Relaxed point defects in In2WO6 (P212121)

Each is one defect in a periodic cell, named by the atoms that it adds and removes. Nearby atoms may have rearranged, and its site needn't be the most stable one. Unless it was free, the lattice is the bulk crystal's, which may come from another functional.

One interstitial F atom (FIn32O96W16, charge -1), loosely relaxed in r2SCAN:
145
Lattice="9.6609 0 0 4.8304 -8.9219 0 0 0 -20.5362" pbc="T T T"
O 6.304 -8.062 -20.441
O 6.132 -4.679 -20.262
O 10.98 -4.706 -20.27
O 10.806 -7.598 -20.077
O 1.05 -1.505 -19.985
O 6.021 -1.419 -19.948
F 4.852 -6.795 -19.26
In 9.696 -3.366 -19.277
In 4.876 -3.292 -19.256
W 0.057 -0.021 -19.294
W 4.883 -0.047 -19.274
In 7.136 -6.427 -19.211
In 12.249 -6.422 -19.146
O 3.764 -1.497 -18.677
O 8.754 -1.555 -18.638
O 8.594 -7.66 -18.355
O 8.346 -4.693 -18.265
O 3.538 -4.65 -18.255
O 13.118 -8.121 -18.054
O 5.965 -8.676 -17.729
O 10.611 -8.834 -17.601
O 6.243 -3.05 -17.564
O 11.035 -3.1 -17.542
O 11.042 -5.857 -17.42
O 6.211 -5.847 -17.333
In 7.382 -1.158 -17.074
In 2.457 -1.266 -17.04
W 2.439 -4.427 -16.678
W 7.295 -4.389 -16.706
In 4.8 -7.267 -16.422
In 9.632 -7.213 -16.436
O 3.54 -2.957 -16.093
O 8.38 -2.919 -16.096
O 8.31 -8.804 -15.713
O 3.53 -5.697 -15.709
O 8.394 -5.642 -15.689
O 13.253 -8.873 -15.564
O 11.014 -4.362 -15.102
O 6.194 -4.333 -15.11
O 1.333 -1.24 -15.111
O 6.182 -1.241 -15.094
O 10.991 -7.435 -14.763
O 6.136 -7.418 -14.738
In 4.842 -2.788 -14.407
In 9.651 -2.772 -14.393
W 7.209 -8.876 -14.146
W 12.032 -8.907 -14.12
In 12.059 -5.752 -13.794
In 7.22 -5.721 -13.816
O 3.505 -1.368 -13.419
O 8.327 -1.387 -13.353
O 8.291 -7.544 -13.246
O 13.094 -7.546 -13.19
O 3.734 -4.292 -13.1
O 8.564 -4.282 -13.088
O 1.3 -0.187 -12.57
O 5.869 -3.203 -12.504
O 10.704 -3.196 -12.504
O 6.119 -0.199 -12.54
O 5.844 -5.947 -12.206
O 10.667 -5.944 -12.205
In 2.415 -1.871 -11.65
In 7.225 -1.884 -11.619
In 4.802 -7.77 -11.54
In 9.64 -7.759 -11.541
W 4.802 -4.509 -11.517
W 9.634 -4.5 -11.513
O 3.722 -5.857 -10.761
O 8.556 -5.864 -10.767
O 3.738 -3.135 -10.66
O 8.564 -3.145 -10.643
O 3.514 -0.192 -10.549
O 8.349 -0.204 -10.522
O 5.934 -4.239 -9.997
O 10.767 -4.236 -9.997
O 1.335 -1.313 -9.886
O 6.149 -1.312 -9.866
O 6.134 -7.496 -9.772
O 10.963 -7.498 -9.769
W 7.213 -8.854 -9.032
W 12.033 -8.856 -9.02
In 7.228 -5.588 -9
In 12.047 -5.59 -8.993
In 4.804 -2.575 -8.897
In 9.642 -2.556 -8.9
O 8.252 -7.412 -8.333
O 13.078 -7.405 -8.34
O 3.702 -4.246 -7.968
O 8.536 -4.241 -7.975
O 3.463 -1.222 -8.028
O 8.284 -1.228 -8.023
O 1.305 -0.152 -7.456
O 6.138 -0.142 -7.435
O 5.865 -5.799 -7.302
O 10.686 -5.809 -7.3
O 5.898 -3.062 -7.129
O 10.73 -3.061 -7.139
In 4.795 -7.618 -6.763
In 9.623 -7.621 -6.726
W 4.784 -4.473 -6.386
W 9.614 -4.465 -6.395
In 7.221 -1.653 -6.137
In 2.402 -1.644 -6.147
O 3.707 -5.931 -5.794
O 8.538 -5.934 -5.792
O 8.542 -0.056 -5.454
O 3.726 -3.189 -5.442
O 8.551 -3.203 -5.437
O 3.735 -0.069 -5.408
O 5.907 -7.669 -4.87
O 10.741 -4.524 -4.855
O 10.745 -7.663 -4.82
O 5.894 -4.534 -4.831
O 1.054 -1.496 -4.51
O 5.915 -1.478 -4.453
In 7.217 -6.139 -4.118
In 12.053 -6.118 -4.099
W 9.647 -0.017 -3.886
W 4.832 -0.002 -3.823
In 9.713 -3.174 -3.494
In 4.847 -3.146 -3.5
O 8.595 -7.501 -3.106
O 13.419 -7.521 -3.133
O 8.6 -1.347 -2.961
O 3.458 -4.562 -2.859
O 8.293 -4.583 -2.857
O 3.775 -1.314 -2.924
O 5.972 -8.716 -2.405
O 10.817 -8.689 -2.296
O 10.946 -5.616 -2.287
O 6.171 -5.699 -2.248
O 6.201 -2.952 -1.889
O 11.056 -2.9 -1.894
In 4.913 -7.081 -1.331
In 9.747 -7.005 -1.316
W 2.443 -4.369 -1.233
W 7.276 -4.41 -1.248
In 7.251 -1.14 -1.24
In 2.368 -1.038 -1.163
O 3.429 -5.836 -0.521
O 3.528 -3.056 -0.484
O 8.354 -3.064 -0.524
O 8.751 -8.777 -0.352
O 8.296 -5.803 -0.404
O 13.401 -8.684 -0.26

One interstitial F atom (FIn32O96W16, charge +1), loosely relaxed in r2SCAN:
145
Lattice="9.6609 0 0 4.8304 -8.9219 0 0 0 -20.5362" pbc="T T T"
O 10.956 -4.661 -20.273
O 6.161 -4.644 -20.273
O 10.739 -7.61 -20.192
O 5.896 -7.534 -20.129
O 5.926 -1.429 -20.078
O 1.112 -1.362 -20.029
In 4.786 -3.323 -19.362
W 4.842 -0.07 -19.373
In 9.68 -3.279 -19.317
W 0.031 -0.006 -19.307
In 7.312 -6.327 -19.205
In 12.066 -6.35 -19.189
O 3.807 -1.494 -18.629
O 8.679 -1.475 -18.589
O 8.636 -7.683 -18.352
O 13.403 -7.681 -18.274
O 3.434 -4.589 -18.29
O 8.294 -4.608 -18.267
O 10.763 -8.771 -17.775
O 5.939 -8.658 -17.705
F 5.74 -5.643 -17.749
O 10.973 -3.065 -17.556
O 6.159 -3.047 -17.594
O 10.971 -5.841 -17.418
In 2.424 -1.249 -17.039
In 7.304 -1.188 -17.036
W 2.409 -4.406 -16.7
W 7.225 -4.264 -16.722
In 9.751 -7.364 -16.474
O 7.445 -6.195 -16.468
In 4.782 -7.284 -16.374
O 3.495 -2.957 -16.072
O 8.335 -2.957 -16.062
O 8.298 -8.793 -15.708
O 13.158 -8.85 -15.666
O 3.5 -5.687 -15.749
O 8.495 -5.717 -15.59
O 6.156 -4.391 -15.165
O 10.959 -4.367 -15.126
O 1.297 -1.209 -15.124
O 6.141 -1.241 -15.133
O 6.078 -7.401 -14.679
O 10.973 -7.44 -14.745
In 4.809 -2.771 -14.389
In 9.699 -2.76 -14.357
W 7.199 -8.865 -14.131
W 12.027 -8.91 -14.094
In 12.026 -5.738 -13.816
In 7.152 -5.7 -13.708
O 3.472 -1.363 -13.418
O 8.303 -1.403 -13.4
O 13.086 -7.568 -13.227
O 8.254 -7.542 -13.23
O 3.736 -4.314 -13.124
O 8.588 -4.299 -13.125
O 5.889 -3.265 -12.557
O 1.267 -0.217 -12.578
O 6.085 -0.228 -12.573
O 10.732 -3.228 -12.507
O 5.809 -5.984 -12.153
O 10.668 -5.974 -12.208
In 2.389 -1.862 -11.636
In 7.201 -1.93 -11.63
In 4.796 -7.8 -11.523
In 9.623 -7.772 -11.526
W 4.755 -4.519 -11.504
W 9.643 -4.522 -11.514
O 3.688 -5.867 -10.775
O 8.538 -5.868 -10.792
O 8.577 -3.154 -10.673
O 3.739 -3.127 -10.681
O 3.493 -0.203 -10.557
O 8.314 -0.227 -10.569
O 10.767 -4.259 -10.004
O 5.924 -4.237 -10.018
O 1.309 -1.315 -9.884
O 6.134 -1.324 -9.893
O 6.11 -7.51 -9.759
O 10.95 -7.509 -9.769
W 7.199 -8.866 -9.026
W 12.029 -8.874 -9.041
In 7.21 -5.602 -9.021
In 12.041 -5.612 -8.985
In 4.805 -2.575 -8.9
In 9.638 -2.579 -8.906
O 8.248 -7.419 -8.365
O 13.083 -7.431 -8.37
O 3.712 -4.261 -7.99
O 8.542 -4.269 -7.992
O 3.453 -1.238 -8.042
O 8.285 -1.24 -8.046
O 6.137 -0.169 -7.454
O 1.312 -0.163 -7.438
O 5.872 -5.825 -7.31
O 10.699 -5.832 -7.296
O 5.906 -3.081 -7.14
O 10.731 -3.081 -7.14
In 4.788 -7.639 -6.775
In 9.615 -7.645 -6.773
W 4.799 -4.492 -6.415
W 9.617 -4.494 -6.416
In 2.409 -1.676 -6.155
In 7.241 -1.667 -6.162
O 3.716 -5.962 -5.827
O 8.543 -5.959 -5.817
O 3.722 -3.23 -5.453
O 8.547 -3.223 -5.456
O 3.738 -0.09 -5.451
O 8.565 -0.082 -5.442
O 5.911 -7.671 -4.838
O 10.744 -7.68 -4.845
O 5.898 -4.558 -4.844
O 10.727 -4.55 -4.847
O 1.096 -1.481 -4.473
O 5.924 -1.497 -4.484
In 12.066 -6.128 -4.153
In 7.237 -6.129 -4.136
W 0.017 -0.011 -3.886
W 4.854 -0.031 -3.894
In 4.844 -3.18 -3.531
In 9.672 -3.164 -3.547
O 8.558 -7.547 -3.156
O 13.389 -7.534 -3.141
O 3.768 -1.366 -3.001
O 8.603 -1.354 -2.987
O 3.495 -4.627 -2.845
O 8.344 -4.623 -2.844
O 5.918 -8.705 -2.295
O 10.758 -8.723 -2.313
O 11.027 -5.711 -2.254
O 6.202 -5.693 -2.242
O 6.233 -2.954 -1.95
O 11.029 -2.966 -1.937
In 4.829 -7.007 -1.388
In 9.651 -7.031 -1.409
W 2.412 -4.413 -1.271
W 7.277 -4.384 -1.27
In 2.407 -1.148 -1.325
In 7.266 -1.125 -1.301
O 3.498 -3.025 -0.558
O 8.356 -3.017 -0.525
O 3.504 -5.746 -0.384
O 8.359 -5.747 -0.408
O 8.532 -8.717 -0.316
O 13.384 -8.687 -0.265

One interstitial F atom (FIn32O96W16, charge +3), loosely relaxed in r2SCAN:
145
Lattice="9.6609 0 0 4.8304 -8.9219 0 0 0 -20.5362" pbc="T T T"
O 11.015 -4.737 -20.264
O 6.187 -4.656 -20.23
O 5.897 -7.539 -20.102
O 1.179 -1.38 -20.118
O 10.699 -7.644 -20.019
O 5.893 -1.38 -20.017
W 0.12 -0.08 -19.385
W 4.706 -0.07 -19.406
In 9.675 -3.435 -19.327
In 4.852 -3.3 -19.305
In 12.167 -6.389 -19.2
In 7.289 -6.319 -19.141
O 8.762 -1.602 -18.733
O 3.798 -1.48 -18.54
O 13.329 -7.848 -18.249
O 8.654 -7.718 -18.219
O 3.584 -4.672 -18.214
O 8.379 -4.712 -18.169
O 5.905 -8.768 -17.727
O 11.032 -3.126 -17.618
O 6.245 -3.048 -17.605
O 5.957 -0.058 -17.467
O 11.038 -5.862 -17.443
O 6.143 -5.827 -17.394
In 7.665 -1.239 -17.084
In 2.351 -1.308 -16.988
W 2.45 -4.432 -16.71
W 7.176 -4.359 -16.686
In 4.783 -7.204 -16.479
In 9.594 -6.993 -16.406
O 5.147 -0.549 -16.326
O 8.361 -2.953 -16.075
O 3.45 -2.923 -16.039
F 7.967 -8.559 -15.74
O 3.483 -5.663 -15.66
O 13.168 -8.776 -15.634
O 8.255 -5.638 -15.625
O 6.03 -1.18 -15.376
O 10.921 -4.378 -15.175
O 6.105 -4.296 -15.112
O 1.223 -1.201 -15.094
O 10.93 -7.402 -14.79
O 5.97 -7.406 -14.688
In 9.604 -2.842 -14.38
In 4.71 -2.807 -14.344
W 12.104 -8.672 -14.059
W 6.895 -8.86 -13.935
In 7.141 -5.702 -13.775
In 11.946 -5.577 -13.757
O 8.11 -1.401 -13.565
O 3.356 -1.3 -13.468
O 8.12 -7.578 -13.214
O 13.09 -7.466 -13.154
O 8.497 -4.266 -13.075
O 3.683 -4.236 -13.056
O 6.053 -0.175 -12.662
O 5.826 -3.174 -12.519
O 10.681 -3.213 -12.542
O 1.039 -0.183 -12.477
O 5.773 -5.951 -12.18
O 10.581 -5.963 -12.235
In 7.193 -1.841 -11.663
In 2.38 -1.953 -11.604
In 9.578 -7.774 -11.543
W 4.811 -4.474 -11.467
W 9.554 -4.505 -11.478
In 4.732 -7.665 -11.268
O 8.502 -5.861 -10.763
O 3.674 -5.815 -10.741
O 8.542 -3.102 -10.679
O 3.742 -3.132 -10.611
O 3.438 -0.219 -10.602
O 8.265 -0.211 -10.581
O 5.953 -4.248 -9.999
O 10.736 -4.236 -10.025
O 1.297 -1.308 -9.887
O 6.099 -1.303 -9.909
O 10.915 -7.5 -9.783
O 6.128 -7.474 -9.683
W 7.22 -8.892 -9.003
W 11.964 -8.859 -9.02
In 12.023 -5.579 -8.974
In 7.227 -5.611 -8.937
In 4.83 -2.575 -8.858
In 9.618 -2.548 -8.887
O 8.277 -7.449 -8.364
O 13.065 -7.429 -8.392
O 3.725 -4.263 -7.969
O 8.56 -4.258 -7.981
O 3.458 -1.236 -8.029
O 8.246 -1.23 -8.05
O 1.303 -0.188 -7.441
O 6.106 -0.165 -7.441
O 5.878 -5.839 -7.278
O 10.706 -5.834 -7.291
O 5.918 -3.091 -7.12
O 10.742 -3.081 -7.137
In 4.78 -7.652 -6.794
In 9.609 -7.63 -6.736
W 4.793 -4.507 -6.389
W 9.639 -4.485 -6.396
In 7.245 -1.69 -6.15
In 2.411 -1.684 -6.122
O 3.716 -5.975 -5.819
O 8.552 -5.961 -5.81
O 8.57 -0.104 -5.455
O 3.735 -3.234 -5.432
O 8.56 -3.234 -5.437
O 3.749 -0.1 -5.415
O 5.917 -7.696 -4.843
O 10.761 -7.686 -4.814
O 5.908 -4.573 -4.826
O 10.743 -4.558 -4.834
O 1.1 -1.506 -4.445
O 5.961 -1.487 -4.446
In 7.247 -6.155 -4.131
In 12.084 -6.126 -4.138
W 4.877 -0.024 -3.872
W 9.669 -0.028 -3.905
In 4.89 -3.183 -3.526
In 9.664 -3.187 -3.516
O 13.392 -7.552 -3.153
O 8.573 -7.563 -3.117
O 3.799 -1.396 -2.995
O 8.613 -1.368 -2.972
O 8.361 -4.664 -2.816
O 3.551 -4.635 -2.813
O 5.927 -8.699 -2.306
O 10.739 -8.721 -2.237
O 6.22 -5.714 -2.224
O 11.092 -5.734 -2.232
O 6.245 -2.976 -1.907
O 11.056 -3.019 -1.934
In 4.839 -7.039 -1.409
In 9.699 -6.991 -1.393
In 2.392 -1.186 -1.438
W 2.488 -4.415 -1.253
In 7.278 -1.151 -1.282
W 7.276 -4.42 -1.248
O 8.392 -3.066 -0.537
O 3.523 -3.033 -0.498
O 3.569 -5.771 -0.368
O 8.364 -5.802 -0.356
O 8.454 -8.76 -0.292
O 13.395 -8.702 -0.276

One interstitial F atom (FIn32O96W16, atomic moments summing to 0.9 μB), loosely relaxed in r2SCAN:
145
Lattice="9.6609 0 0 4.8304 -8.9219 0 0 0 -20.5362" pbc="T T T"
O 6.378 -7.95 -20.38
O 6.131 -4.667 -20.262
O 10.986 -4.717 -20.257
O 10.75 -7.62 -20.106
O 1.076 -1.454 -20.023
O 5.93 -1.381 -20.028
F 4.913 -6.857 -19.315
In 9.702 -3.367 -19.287
In 4.85 -3.295 -19.264
W 0.063 -0.051 -19.273
In 12.202 -6.431 -19.152
In 7.208 -6.314 -19.157
W 4.855 -0.034 -19.227
O 3.751 -1.493 -18.664
O 8.753 -1.545 -18.631
O 8.592 -7.637 -18.324
O 3.543 -4.681 -18.259
O 8.362 -4.651 -18.233
O 13.12 -8.091 -18.07
O 5.963 -8.678 -17.729
O 10.612 -8.832 -17.613
O 11.049 -3.097 -17.569
O 6.244 -3.024 -17.582
O 11.033 -5.867 -17.416
O 6.191 -5.815 -17.332
In 2.453 -1.273 -17.005
In 7.386 -1.152 -17.044
W 2.442 -4.431 -16.68
W 7.281 -4.356 -16.675
In 4.803 -7.25 -16.408
In 9.625 -7.191 -16.393
O 3.543 -2.965 -16.094
O 8.379 -2.9 -16.082
O 8.314 -8.796 -15.71
O 3.526 -5.69 -15.707
O 8.371 -5.623 -15.682
O 13.251 -8.852 -15.573
O 11.006 -4.357 -15.117
O 6.184 -4.308 -15.102
O 1.331 -1.227 -15.106
O 6.182 -1.22 -15.099
O 10.993 -7.418 -14.752
O 6.143 -7.399 -14.738
In 4.838 -2.755 -14.396
In 9.661 -2.761 -14.38
W 7.207 -8.857 -14.131
W 12.039 -8.891 -14.105
In 7.213 -5.704 -13.795
In 12.054 -5.733 -13.784
O 3.503 -1.353 -13.414
O 8.327 -1.376 -13.356
O 8.293 -7.533 -13.246
O 13.098 -7.535 -13.191
O 3.738 -4.28 -13.103
O 8.57 -4.274 -13.09
O 1.297 -0.177 -12.57
O 5.872 -3.199 -12.505
O 10.714 -3.2 -12.505
O 6.118 -0.194 -12.542
O 5.842 -5.944 -12.199
O 10.669 -5.945 -12.198
In 2.413 -1.87 -11.647
In 7.228 -1.886 -11.617
In 4.801 -7.761 -11.527
In 9.641 -7.757 -11.531
W 4.799 -4.5 -11.516
W 9.635 -4.499 -11.508
O 3.72 -5.854 -10.766
O 8.554 -5.862 -10.771
O 3.738 -3.132 -10.657
O 8.569 -3.143 -10.643
O 3.511 -0.193 -10.552
O 8.346 -0.203 -10.528
O 5.935 -4.235 -9.998
O 10.769 -4.238 -9.993
O 1.332 -1.312 -9.886
O 6.151 -1.312 -9.868
O 6.131 -7.499 -9.765
O 10.962 -7.5 -9.76
W 7.212 -8.859 -9.032
W 12.038 -8.861 -9.021
In 7.224 -5.593 -9.007
In 12.051 -5.597 -9.001
In 4.811 -2.575 -8.897
In 9.649 -2.561 -8.899
O 8.252 -7.414 -8.343
O 13.083 -7.411 -8.343
O 3.709 -4.256 -7.969
O 8.542 -4.254 -7.975
O 3.467 -1.226 -8.031
O 8.291 -1.233 -8.027
O 1.313 -0.161 -7.447
O 6.146 -0.152 -7.43
O 5.874 -5.813 -7.299
O 10.698 -5.821 -7.298
O 5.904 -3.074 -7.129
O 10.736 -3.073 -7.136
In 4.799 -7.631 -6.768
In 9.622 -7.635 -6.749
W 4.792 -4.486 -6.398
W 9.623 -4.484 -6.407
In 2.412 -1.664 -6.152
In 7.233 -1.669 -6.148
O 3.717 -5.95 -5.801
O 8.55 -5.954 -5.796
O 3.73 -3.209 -5.442
O 8.552 -3.22 -5.441
O 3.739 -0.08 -5.417
O 8.554 -0.076 -5.45
O 10.74 -4.539 -4.851
O 5.913 -7.679 -4.849
O 10.749 -7.676 -4.819
O 5.901 -4.55 -4.83
O 1.075 -1.499 -4.494
O 5.927 -1.484 -4.456
In 7.229 -6.139 -4.126
In 12.062 -6.122 -4.119
W 4.847 -0.015 -3.854
W 9.661 -0.027 -3.893
In 4.852 -3.17 -3.514
In 9.693 -3.18 -3.522
O 8.575 -7.53 -3.12
O 13.405 -7.54 -3.145
O 3.779 -1.356 -2.962
O 8.598 -1.357 -2.97
O 3.474 -4.598 -2.85
O 8.305 -4.6 -2.841
O 5.948 -8.741 -2.35
O 10.772 -8.709 -2.274
O 10.961 -5.665 -2.278
O 6.193 -5.711 -2.23
O 6.216 -2.952 -1.909
O 11.027 -2.96 -1.907
In 4.886 -7.069 -1.384
In 9.685 -7.022 -1.341
In 2.41 -1.154 -1.276
In 7.264 -1.122 -1.26
W 2.429 -4.419 -1.246
W 7.279 -4.388 -1.25
O 3.429 -5.859 -0.495
O 3.513 -3.077 -0.504
O 8.347 -3.032 -0.505
O 8.328 -5.754 -0.38
O 8.551 -8.715 -0.3
O 13.453 -8.669 -0.263

One interstitial F atom (FIn32O96W16, charge +2, atomic moments summing to 0.9 μB), loosely relaxed in r2SCAN:
145
Lattice="9.6609 0 0 4.8304 -8.9219 0 0 0 -20.5362" pbc="T T T"
O 6.08 -4.63 -20.324
O 10.941 -4.636 -20.271
F 5.886 -1.282 -20.269
O 5.893 -7.52 -20.15
O 10.666 -7.587 -20.138
O 1.075 -1.369 -20.093
In 4.488 -3.443 -19.582
In 9.64 -3.269 -19.301
W 0.053 -0.002 -19.331
W 9.505 -8.836 -19.249
In 12.079 -6.369 -19.196
In 7.157 -6.178 -19.188
O 3.793 -1.493 -18.723
O 8.689 -1.463 -18.594
O 6.232 -2.8 -18.443
O 13.434 -7.682 -18.274
O 8.554 -7.603 -18.306
O 3.521 -4.711 -18.248
O 8.295 -4.559 -18.193
O 10.739 -8.884 -17.776
O 5.967 -8.742 -17.748
O 11.053 -3.132 -17.611
O 10.996 -5.91 -17.381
O 6.296 -5.849 -17.293
O 5.961 -3.252 -17.187
In 2.43 -1.319 -17.032
In 7.431 -1.201 -16.97
W 2.438 -4.459 -16.655
In 9.81 -7.405 -16.361
In 4.877 -7.24 -16.41
W 7.528 -4.588 -16.448
O 3.5 -2.979 -16.056
O 8.425 -2.972 -16.069
O 8.351 -8.847 -15.754
O 3.541 -5.692 -15.714
O 13.245 -8.801 -15.65
O 8.558 -5.792 -15.603
O 10.995 -4.382 -15.115
O 1.332 -1.221 -15.118
O 6.232 -1.237 -15.133
O 6.302 -4.395 -15.041
O 6.227 -7.379 -14.733
O 11.053 -7.433 -14.697
In 4.879 -2.774 -14.403
In 9.735 -2.771 -14.335
W 7.243 -8.884 -14.144
W 12.124 -8.904 -14.06
In 12.074 -5.736 -13.766
In 7.256 -5.766 -13.59
O 3.527 -1.371 -13.434
O 8.375 -1.397 -13.374
O 8.355 -7.58 -13.243
O 13.166 -7.563 -13.205
O 3.783 -4.302 -13.13
O 8.629 -4.289 -13.106
O 1.318 -0.182 -12.602
O 6.152 -0.224 -12.572
O 5.904 -3.237 -12.529
O 10.777 -3.227 -12.499
O 10.71 -5.969 -12.183
O 5.83 -5.987 -12.127
In 7.237 -1.931 -11.613
In 2.433 -1.848 -11.646
In 4.833 -7.796 -11.476
In 9.679 -7.783 -11.518
W 4.781 -4.502 -11.499
W 9.689 -4.515 -11.484
O 3.706 -5.852 -10.775
O 8.557 -5.863 -10.814
O 3.749 -3.129 -10.671
O 8.616 -3.145 -10.662
O 3.515 -0.196 -10.567
O 8.337 -0.227 -10.561
O 10.792 -4.25 -9.979
O 5.952 -4.22 -10.015
O 1.329 -1.293 -9.908
O 6.144 -1.306 -9.898
O 10.97 -7.498 -9.764
O 6.132 -7.495 -9.743
W 7.231 -8.865 -9.027
W 12.042 -8.87 -9.035
In 7.224 -5.598 -9.032
In 12.079 -5.604 -8.983
In 4.828 -2.569 -8.9
In 9.665 -2.543 -8.901
O 8.27 -7.409 -8.38
O 13.102 -7.423 -8.382
O 8.561 -4.264 -8.014
O 3.73 -4.244 -7.988
O 3.472 -1.23 -8.045
O 8.294 -1.23 -8.041
O 6.149 -0.157 -7.451
O 1.327 -0.162 -7.449
O 5.898 -5.803 -7.308
O 10.718 -5.826 -7.301
O 5.917 -3.062 -7.135
O 10.742 -3.071 -7.141
In 4.814 -7.621 -6.806
In 9.621 -7.636 -6.782
W 4.817 -4.476 -6.415
W 9.623 -4.498 -6.45
In 2.418 -1.673 -6.159
In 7.24 -1.647 -6.155
O 3.734 -5.955 -5.85
O 8.544 -5.948 -5.83
O 3.725 -3.221 -5.454
O 8.537 -3.217 -5.49
O 3.729 -0.071 -5.466
O 8.568 -0.048 -5.463
O 10.73 -7.671 -4.855
O 5.92 -7.64 -4.855
O 10.716 -4.551 -4.854
O 5.894 -4.535 -4.83
O 1.1 -1.451 -4.486
O 5.914 -1.482 -4.475
In 12.063 -6.131 -4.209
In 7.242 -6.1 -4.145
W 4.862 -8.893 -3.924
W 4.837 -0.026 -3.91
In 9.631 -3.138 -3.624
In 4.799 -3.18 -3.514
O 8.531 -7.536 -3.16
O 13.37 -7.524 -3.154
O 8.599 -1.345 -3.05
O 3.729 -1.352 -3.038
O 3.43 -4.641 -2.876
O 8.338 -4.603 -2.836
O 5.889 -8.676 -2.304
O 10.719 -8.7 -2.309
O 10.97 -5.758 -2.259
O 6.184 -5.669 -2.255
O 10.942 -2.98 -1.974
O 6.222 -2.916 -1.962
In 9.57 -7.058 -1.386
In 4.788 -6.964 -1.395
In 2.368 -1.132 -1.375
In 7.316 -1.066 -1.407
W 7.26 -4.351 -1.292
W 11.934 -4.437 -1.346
O 3.416 -2.965 -0.715
O 8.308 -2.983 -0.512
O 3.491 -5.659 -0.378
O 8.321 -5.716 -0.37
O 8.496 -8.726 -0.291
O 13.355 -8.65 -0.275

One interstitial Fe atom (FeIn32O96W16, charge +2, atomic moments summing to 3.9 μB), loosely relaxed in r2SCAN:
145
Lattice="9.6609 0 0 4.8304 -8.9219 0 0 0 -20.5362" pbc="T T T"
O 6.164 -4.676 -20.241
O 11.017 -4.664 -20.235
O 5.875 -7.594 -20.14
O 10.719 -7.557 -20.129
O 1.093 -1.4 -20.072
O 5.931 -1.362 -20.066
In 4.847 -3.232 -19.488
In 9.681 -3.272 -19.424
W 9.672 -0.063 -19.317
W 4.838 -0.012 -19.323
In 7.223 -6.35 -19.181
In 12.149 -6.342 -19.208
O 3.832 -1.495 -18.612
O 8.647 -1.525 -18.602
O 8.592 -7.659 -18.278
O 13.431 -7.696 -18.277
O 3.583 -4.592 -18.257
O 8.432 -4.639 -18.25
O 5.933 -8.805 -17.722
O 10.744 -8.764 -17.716
O 6.192 -3.158 -17.595
O 11.022 -3.094 -17.586
O 10.994 -5.867 -17.407
O 6.185 -5.865 -17.334
In 2.503 -1.264 -16.998
In 7.234 -1.294 -17.044
Fe 4.855 -4.425 -16.691
W 7.521 -4.445 -16.662
W 11.923 -4.433 -16.685
In 4.844 -7.445 -16.386
In 9.687 -7.375 -16.396
O 3.569 -2.994 -16.01
O 8.421 -2.966 -16.04
O 3.569 -5.726 -15.766
O 8.339 -8.85 -15.659
O 8.414 -5.727 -15.697
O 8.321 -0.003 -15.689
O 10.99 -4.361 -15.095
O 6.182 -4.308 -15.128
O 1.345 -1.224 -15.103
O 6.141 -1.23 -15.114
O 11.026 -7.393 -14.754
O 6.161 -7.384 -14.725
In 9.699 -2.701 -14.29
In 4.85 -2.673 -14.234
W 7.215 -8.851 -14.077
W 12.046 -8.89 -14.103
In 12.108 -5.74 -13.759
In 7.178 -5.685 -13.727
O 8.311 -1.372 -13.367
O 3.489 -1.326 -13.331
O 13.141 -7.572 -13.242
O 8.284 -7.521 -13.226
O 3.773 -4.282 -13.1
O 8.615 -4.296 -13.129
O 1.265 -0.196 -12.571
O 6.098 -0.209 -12.587
O 5.932 -3.244 -12.478
O 10.751 -3.218 -12.497
O 5.826 -5.976 -12.166
O 10.69 -5.97 -12.204
In 2.392 -1.876 -11.583
In 7.238 -1.886 -11.587
In 4.804 -7.78 -11.482
In 9.641 -7.775 -11.499
W 4.8 -4.519 -11.462
W 9.654 -4.529 -11.501
O 3.706 -5.869 -10.768
O 8.553 -5.868 -10.783
O 8.597 -3.155 -10.668
O 3.76 -3.135 -10.652
O 3.492 -0.199 -10.545
O 8.322 -0.211 -10.548
O 5.943 -4.256 -9.978
O 10.785 -4.255 -10.001
O 1.303 -1.304 -9.867
O 6.133 -1.308 -9.876
O 10.959 -7.501 -9.754
O 6.125 -7.497 -9.741
W 7.206 -8.861 -9.006
W 12.032 -8.866 -9.008
In 7.236 -5.608 -8.984
In 12.055 -5.606 -8.974
In 4.818 -2.566 -8.873
In 9.644 -2.579 -8.89
O 8.264 -7.421 -8.352
O 13.089 -7.425 -8.353
O 3.726 -4.262 -7.977
O 8.558 -4.267 -7.981
O 3.456 -1.236 -8.028
O 8.285 -1.244 -8.036
O 1.317 -0.162 -7.425
O 6.142 -0.166 -7.432
O 5.886 -5.827 -7.287
O 10.713 -5.832 -7.284
O 5.916 -3.083 -7.124
O 10.742 -3.083 -7.128
In 4.795 -7.637 -6.764
In 9.622 -7.641 -6.756
W 4.805 -4.498 -6.401
W 9.634 -4.497 -6.402
In 2.415 -1.68 -6.142
In 7.246 -1.68 -6.144
O 3.722 -5.963 -5.814
O 8.551 -5.961 -5.811
O 3.729 -3.229 -5.444
O 8.554 -3.231 -5.444
O 3.736 -0.088 -5.436
O 8.564 -0.088 -5.443
O 5.908 -7.682 -4.83
O 10.742 -7.682 -4.83
O 5.904 -4.559 -4.825
O 10.733 -4.558 -4.828
O 1.094 -1.493 -4.465
O 5.932 -1.491 -4.459
In 7.235 -6.142 -4.145
In 12.066 -6.141 -4.149
W 4.849 -0.028 -3.881
W 9.674 -0.029 -3.889
In 4.843 -3.174 -3.531
In 9.664 -3.174 -3.538
O 8.551 -7.546 -3.139
O 13.377 -7.55 -3.142
O 3.761 -1.368 -2.996
O 8.59 -1.368 -2.993
O 3.495 -4.632 -2.851
O 8.339 -4.641 -2.833
O 5.911 -8.722 -2.293
O 10.739 -8.717 -2.284
O 6.201 -5.723 -2.23
O 11.026 -5.719 -2.23
O 6.198 -2.983 -1.912
O 11.018 -2.979 -1.925
In 4.815 -7.046 -1.394
In 9.637 -7.033 -1.386
W 2.42 -4.412 -1.293
W 7.263 -4.423 -1.277
In 2.417 -1.134 -1.325
In 7.25 -1.138 -1.317
O 3.5 -3.002 -0.59
O 8.335 -3.025 -0.551
O 8.347 -5.75 -0.361
O 3.541 -5.732 -0.397
O 8.516 -8.694 -0.265
O 13.349 -8.707 -0.26
